Relaxed structures: P63mc MgTe(11-20) on Fd-3m Si(100)

1 cell of MgTe(11-20) on 4 of Si(100), with [1-100] along [011]; the film is strained by +3.3% and −2.6% in the plane and +0.0% along its normal. The learned potential PET-MAD placed the film on the substrate, for up to three pairs of terminations. DFT then relaxed up to 6 Å on each side of the interface, with the rest of the substrate held and the rest of the film rigid, and the same atoms of each slab alone.

The interface (8 H, 16 Mg, 68 Si and 16 Te atoms), relaxed in r2SCAN+rVV10:
108
Lattice="7.6806 0 0 0 7.6806 0 0 0 56" pbc="T T F"
H 1.923 1.66 7.367
H 5.763 1.66 7.367
H 1.923 5.5 7.367
H 5.763 5.5 7.367
H 1.915 3.691 8.517
H 5.755 3.691 8.517
H 1.915 7.531 8.517
H 5.755 7.531 8.517
Si 1.92 2.223 8.741
Si 5.76 2.223 8.741
Si 1.92 6.063 8.741
Si 5.76 6.063 8.741
Si 3.839 1.895 10.032
Si 7.679 1.895 10.032
Si 3.839 5.736 10.032
Si 7.679 5.736 10.032
Si 0 3.818 11.388
Si 3.841 3.818 11.388
Si 0 7.658 11.388
Si 3.841 7.658 11.388
Si 1.92 0.002 12.744
Si 5.76 0.002 12.744
Si 1.92 3.842 12.744
Si 5.76 3.842 12.744
Si 1.92 1.92 14.099
Si 5.76 1.92 14.099
Si 1.92 5.76 14.099
Si 5.76 5.76 14.099
Si 0 1.92 15.457
Si 3.84 1.92 15.457
Si 0 5.76 15.457
Si 3.84 5.76 15.457
Si 0 0 16.814
Si 3.84 0 16.814
Si 0 3.84 16.814
Si 3.84 3.84 16.814
Si 1.92 0 18.172
Si 5.76 0 18.172
Si 1.92 3.84 18.172
Si 5.76 3.84 18.172
Si 1.92 1.92 19.53
Si 5.76 1.92 19.53
Si 1.92 5.76 19.53
Si 5.76 5.76 19.53
Si 0 1.92 20.888
Si 3.84 1.92 20.888
Si 0 5.76 20.888
Si 3.84 5.76 20.888
Si 0 0 22.245
Si 3.84 0 22.245
Si 0 3.84 22.245
Si 3.84 3.84 22.245
Si 1.92 0 23.603
Si 5.76 0 23.603
Si 1.92 3.84 23.603
Si 5.76 3.84 23.603
Si 1.92 1.92 24.961
Si 5.76 1.92 24.961
Si 1.92 5.76 24.961
Si 5.76 5.76 24.961
Si 3.837 1.92 26.259
Si 3.844 5.761 26.259
Si 7.676 1.919 26.397
Si 0.004 5.759 26.396
Si 3.807 0 27.568
Si 3.871 3.841 27.568
Si 0.01 3.838 27.813
Si 7.668 7.678 27.812
Si 2.059 3.782 29.034
Si 5.618 7.623 29.033
Si 2.012 0.039 29.085
Si 5.665 3.878 29.085
Si 5.016 1.903 30.21
Si 2.657 5.743 30.21
Si 2.598 1.917 30.409
Si 5.075 5.757 30.407
Te 6.264 1.651 32.52
Mg 1.279 2.603 32.517
Te 1.401 5.49 32.516
Mg 6.385 6.443 32.52
Mg 5.008 2.704 34.812
Mg 2.648 6.544 34.812
Te 2.44 1.66 34.88
Te 5.217 5.5 34.879
Te 6.321 1.683 37.078
Mg 1.227 2.707 37.143
Te 1.332 5.523 37.077
Mg 6.426 6.547 37.144
Te 2.521 1.671 39.387
Mg 5.109 2.686 39.387
Te 5.129 5.512 39.387
Mg 2.545 6.525 39.386
Te 6.361 1.671 41.664
Mg 1.269 2.686 41.664
Te 1.289 5.512 41.664
Mg 6.386 6.525 41.664
Te 2.521 1.671 43.942
Mg 5.109 2.686 43.942
Te 5.129 5.512 43.942
Mg 2.545 6.525 43.941
Te 6.343 1.66 46.22
Te 1.314 5.5 46.222
Mg 1.284 2.642 46.289
Mg 6.371 6.482 46.288
Mg 4.665 3.047 47.948
Mg 2.988 6.884 47.952
Te 2.392 1.762 48.66
Te 5.267 5.603 48.663

The strained slab of P63mc MgTe(11-20) alone (16 Mg and 16 Te atoms), relaxed in r2SCAN+rVV10:
32
Lattice="7.6806 0 0 0 7.6806 0 0 0 30.24" pbc="T T F"
Te 6.233 1.799 6.983
Te 1.428 5.641 6.977
Mg 0.823 3.091 7.714
Mg 6.833 6.927 7.712
Mg 5.108 2.688 9.344
Mg 2.546 6.528 9.343
Te 2.492 1.704 9.449
Te 5.165 5.543 9.447
Te 6.342 1.696 11.685
Mg 1.256 2.713 11.743
Te 1.309 5.538 11.681
Mg 6.393 6.552 11.746
Te 2.518 1.67 13.987
Mg 5.106 2.686 13.987
Te 5.126 5.512 13.987
Mg 2.542 6.525 13.986
Te 6.358 1.67 16.265
Mg 1.266 2.686 16.264
Te 1.286 5.512 16.264
Mg 6.382 6.525 16.264
Te 2.518 1.67 18.542
Mg 5.106 2.686 18.542
Te 5.126 5.512 18.542
Mg 2.542 6.525 18.541
Te 6.34 1.659 20.82
Te 1.311 5.499 20.822
Mg 1.28 2.641 20.889
Mg 6.368 6.481 20.888
Mg 4.661 3.046 22.548
Mg 2.984 6.883 22.552
Te 2.388 1.761 23.261
Te 5.263 5.603 23.263
